Relaxed structures: Pnnm RuAs2(101) on Fd-3m Ge(100)

2 cells of RuAs2(101) on 5 of Ge(100), with [11-1] along [01-3]; the film is strained by +2.1% and +2.1% in the plane and −0.8% along its normal. The learned potential PET-MAD placed the film on the substrate, for up to three pairs of terminations. DFT then relaxed up to 6 Å on each side of the interface, with the rest of the substrate held and the rest of the film rigid, and the same atoms of each slab alone.

The interface (72 As, 80 Ge, 10 H and 36 Ru atoms), relaxed in r2SCAN+rVV10:
198
Lattice="4.0008 8.0016 0 -8.0016 4.0008 0 0 0 60.48" pbc="T T F"
H -2.807 2.016 7.549
H -6.807 6.016 7.549
H -2.807 6.016 7.549
H 1.194 6.016 7.549
H -2.807 10.017 7.549
H -1.188 2.007 7.554
H -5.189 6.008 7.554
H -1.188 6.008 7.554
H 2.812 6.008 7.554
H -1.188 10.009 7.554
Ge -3.996 2.009 8.493
Ge 0.005 2.009 8.493
Ge -3.996 6.01 8.493
Ge 0.005 6.01 8.493
Ge -3.996 10.011 8.493
Ge 0.003 0.008 9.871
Ge -3.997 4.009 9.871
Ge 0.003 4.009 9.871
Ge -3.997 8.01 9.871
Ge 0.003 8.01 9.871
Ge -5.998 4.005 11.28
Ge -1.997 4.005 11.28
Ge 2.004 4.005 11.28
Ge -1.997 8.006 11.28
Ge 2.004 8.006 11.28
Ge -1.999 2.005 12.701
Ge -6 6.005 12.701
Ge -1.999 6.005 12.701
Ge 2.001 6.005 12.701
Ge -2 10.006 12.701
Ge -4.001 2 14.117
Ge 0 2 14.117
Ge -4.001 6.001 14.117
Ge 0 6.001 14.117
Ge -4.001 10.002 14.117
Ge 0 0 15.532
Ge -4.001 4.001 15.532
Ge 0 4.001 15.532
Ge -4.001 8.002 15.532
Ge 0 8.002 15.532
Ge -6.001 4.001 16.946
Ge -2 4.001 16.946
Ge 2 4.001 16.946
Ge -2 8.002 16.946
Ge 2 8.002 16.946
Ge -2 2 18.361
Ge -6.001 6.001 18.361
Ge -2 6.001 18.361
Ge 2 6.001 18.361
Ge -2 10.002 18.361
Ge -4.001 2 19.775
Ge 0 2 19.775
Ge -4.001 6.001 19.775
Ge 0 6.001 19.775
Ge -4.001 10.002 19.775
Ge 0 0 21.19
Ge -4.001 4.001 21.19
Ge 0 4.001 21.19
Ge -4.001 8.002 21.19
Ge 0 8.002 21.19
Ge -6.001 4.001 22.604
Ge -2 4.001 22.604
Ge 2 4.001 22.604
Ge -2 8.002 22.604
Ge 2 8.002 22.604
Ge -2 2 24.019
Ge -6.001 6.001 24.019
Ge -2 6.001 24.019
Ge 2 6.001 24.019
Ge -2 10.002 24.019
Ge -0.024 1.919 25.393
Ge -3.997 2.054 25.442
Ge -0.009 6.026 25.435
Ge -4.004 9.877 25.416
Ge -3.977 6.03 25.476
Ge -0.033 3.943 26.731
Ge -4.038 11.87 26.746
Ge -0.03 8.074 26.847
Ge -3.985 4.053 26.905
Ge -4.014 7.973 27.018
Ge -6.079 4.067 28.165
Ge 1.995 7.801 28.205
Ge 1.838 3.927 28.292
Ge -1.929 4.039 28.301
Ge -1.948 8.205 28.423
Ge -1.409 1.838 29.418
Ge -6.822 5.886 29.599
Ge 1.297 5.883 29.628
Ge -1.242 6.115 29.57
Ge -1.766 10.348 29.814
As -3.962 10.747 31.312
As -2.56 1.342 31.522
As -2.204 4.748 31.52
As -4.466 7.389 31.602
Ru -0.07 1.35 31.743
Ru -4.119 3.194 31.895
Ru 2.031 5.3 31.897
Ru -2.112 7.17 31.959
As 0.061 3.759 32.194
As -5.551 5.157 32.151
As 0.421 7.106 32.239
As -2.002 9.656 32.353
As 3.45 8.188 33.928
As -2.999 2.708 34.028
As -2.576 6.149 34.077
As -4.951 8.694 34.076
Ru -0.512 2.651 34.414
Ru 1.515 6.659 34.428
Ru -4.538 4.639 34.455
Ru -2.503 8.616 34.513
As -0.425 5.115 34.88
As -6.064 6.571 34.875
As -0.048 8.566 34.885
As -2.442 11.109 34.869
As -1.05 1.566 36.611
As -3.442 4.108 36.611
As 2.559 6.108 36.611
As -3.05 7.567 36.611
Ru -0.985 4.048 37.045
Ru -4.985 6.048 37.045
Ru 1.016 8.049 37.045
Ru -2.986 10.049 37.045
As 1.481 3.998 37.477
As -6.921 4.526 37.479
As -0.92 6.526 37.479
As -0.52 9.999 37.477
As -1.516 2.965 39.211
As -3.908 5.506 39.211
As 2.093 7.506 39.211
As -3.516 8.966 39.211
Ru -1.451 5.446 39.645
Ru -5.451 7.447 39.645
Ru 0.55 9.447 39.645
Ru -3.452 11.447 39.645
As 0.614 1.923 40.079
As -4.987 3.396 40.077
As 1.015 5.396 40.077
As -1.386 7.924 40.079
As -1.982 4.363 41.811
As -4.374 6.905 41.811
As 1.627 8.905 41.811
As -3.982 10.364 41.811
Ru 0.083 0.843 42.245
Ru -3.917 2.844 42.245
Ru 2.084 4.844 42.245
Ru -1.917 6.845 42.245
As 0.148 3.322 42.679
As -5.453 4.794 42.677
As 0.549 6.795 42.677
As -1.852 9.323 42.679
As -2.84 2.302 44.411
As -2.448 5.762 44.411
As 3.553 7.762 44.411
As -4.84 8.303 44.411
Ru -0.383 2.242 44.846
Ru -4.383 4.242 44.845
Ru 1.618 6.243 44.845
Ru -2.384 8.243 44.846
As -0.318 4.72 45.279
As -5.919 6.193 45.278
As 0.082 8.193 45.278
As -2.318 10.721 45.279
As -0.914 1.159 47.011
As -3.306 3.7 47.011
As 2.695 5.701 47.011
As -2.914 7.16 47.011
Ru -0.849 3.64 47.446
Ru -4.849 5.641 47.445
Ru 1.152 7.641 47.445
Ru -2.85 9.642 47.446
As 1.617 3.59 47.878
As -6.785 4.118 47.879
As -0.784 6.119 47.879
As -0.384 9.592 47.878
As -1.409 2.584 49.625
As -3.768 5.131 49.626
As 2.233 7.132 49.626
As -3.409 8.585 49.625
Ru -1.328 5.03 50.03
Ru -5.302 7.039 50.029
Ru 0.7 9.039 50.029
Ru -3.328 11.032 50.03
As 0.749 1.522 50.427
As -4.856 2.99 50.428
As 1.145 4.99 50.428
As -1.252 7.523 50.427
As -1.891 4.051 52.397
As -4.264 6.595 52.402
As 1.737 8.596 52.402
As -3.892 10.053 52.397
Ru -3.88 2.471 52.521
Ru -7.724 4.523 52.521
Ru 2.121 4.472 52.521
Ru -1.723 6.523 52.521
As 0.313 2.937 52.95
As -5.357 4.379 52.953
As 0.645 6.38 52.953
As -1.687 8.938 52.95

The strained slab of Pnnm RuAs2(101) alone (72 As and 36 Ru atoms), relaxed in r2SCAN+rVV10:
108
Lattice="4.0008 8.0016 0 -8.0016 4.0008 0 0 0 34.56" pbc="T T F"
As -2.209 4.618 6.592
As -4.522 7.179 6.594
As 1.478 9.18 6.594
As -4.21 10.617 6.593
Ru -0.17 1.038 6.989
Ru -4.008 3.094 6.989
Ru 1.992 5.092 6.989
Ru -2.169 7.041 6.989
As 0.003 3.515 7.184
As -5.634 4.971 7.185
As 0.369 6.971 7.184
As -1.996 9.518 7.185
As -3.033 2.593 9.091
As -2.651 6.054 9.09
As 3.35 8.054 9.091
As -5.033 8.594 9.091
Ru -0.572 2.562 9.486
Ru -4.602 4.553 9.485
Ru 1.399 6.552 9.485
Ru -2.571 8.563 9.486
As -0.499 5.005 9.906
As -6.127 6.464 9.907
As -0.124 8.464 9.907
As -2.499 11.006 9.906
As -1.116 1.469 11.647
As -3.508 4.011 11.647
As 2.493 6.011 11.647
As -3.117 7.47 11.647
Ru -1.052 3.951 12.081
Ru -5.051 5.951 12.081
Ru 0.95 7.951 12.081
Ru -3.052 9.952 12.081
As 1.414 3.901 12.513
As -6.987 4.428 12.515
As -0.986 6.429 12.515
As -0.586 9.902 12.513
As -1.583 2.868 14.247
As -3.974 5.409 14.247
As 2.027 7.409 14.247
As -3.583 8.869 14.247
Ru -1.518 5.349 14.681
Ru -5.517 7.349 14.681
Ru 0.484 9.35 14.681
Ru -3.518 11.351 14.681
As 0.548 1.826 15.115
As -5.053 3.299 15.113
As 0.948 5.299 15.113
As -1.453 7.827 15.115
As -2.049 4.266 16.847
As -4.441 6.808 16.847
As 1.56 8.808 16.847
As -4.049 10.267 16.847
Ru 0.016 0.746 17.281
Ru -3.983 2.747 17.281
Ru 2.018 4.747 17.281
Ru -1.984 6.748 17.281
As 0.082 3.225 17.715
As -5.519 4.697 17.713
As 0.482 6.698 17.713
As -1.919 9.226 17.715
As -2.906 2.205 19.447
As -2.515 5.665 19.447
As 3.486 7.665 19.447
As -4.907 8.206 19.447
Ru -0.45 2.145 19.881
Ru -4.449 4.145 19.881
Ru 1.552 6.146 19.881
Ru -2.45 8.146 19.881
As -0.384 4.623 20.315
As -5.985 6.096 20.313
As 0.016 8.096 20.313
As -2.385 10.624 20.315
As -0.981 1.062 22.047
As -3.373 3.603 22.047
As 2.629 5.604 22.047
As -2.981 7.063 22.047
Ru -0.916 3.543 22.482
Ru -4.916 5.544 22.481
Ru 1.086 7.544 22.481
Ru -2.916 9.545 22.482
As 1.55 3.493 22.913
As -6.852 4.021 22.915
As -0.851 6.021 22.915
As -0.45 9.495 22.913
As -1.475 2.487 24.661
As -3.834 5.035 24.662
As 2.167 7.035 24.662
As -3.476 8.488 24.661
Ru -1.394 4.934 25.066
Ru -5.368 6.942 25.064
Ru 0.633 8.942 25.064
Ru -3.395 10.935 25.066
As 0.682 1.425 25.463
As -4.922 2.893 25.464
As 1.079 4.893 25.464
As -1.318 7.426 25.463
As -1.958 3.954 27.433
As -4.33 6.498 27.438
As 1.671 8.499 27.438
As -3.958 9.956 27.433
Ru 0.211 0.425 27.556
Ru -3.946 2.374 27.557
Ru 2.055 4.375 27.557
Ru -1.789 6.426 27.556
As 0.247 2.84 27.986
As -5.423 4.282 27.988
As 0.578 6.283 27.988
As -1.754 8.841 27.986
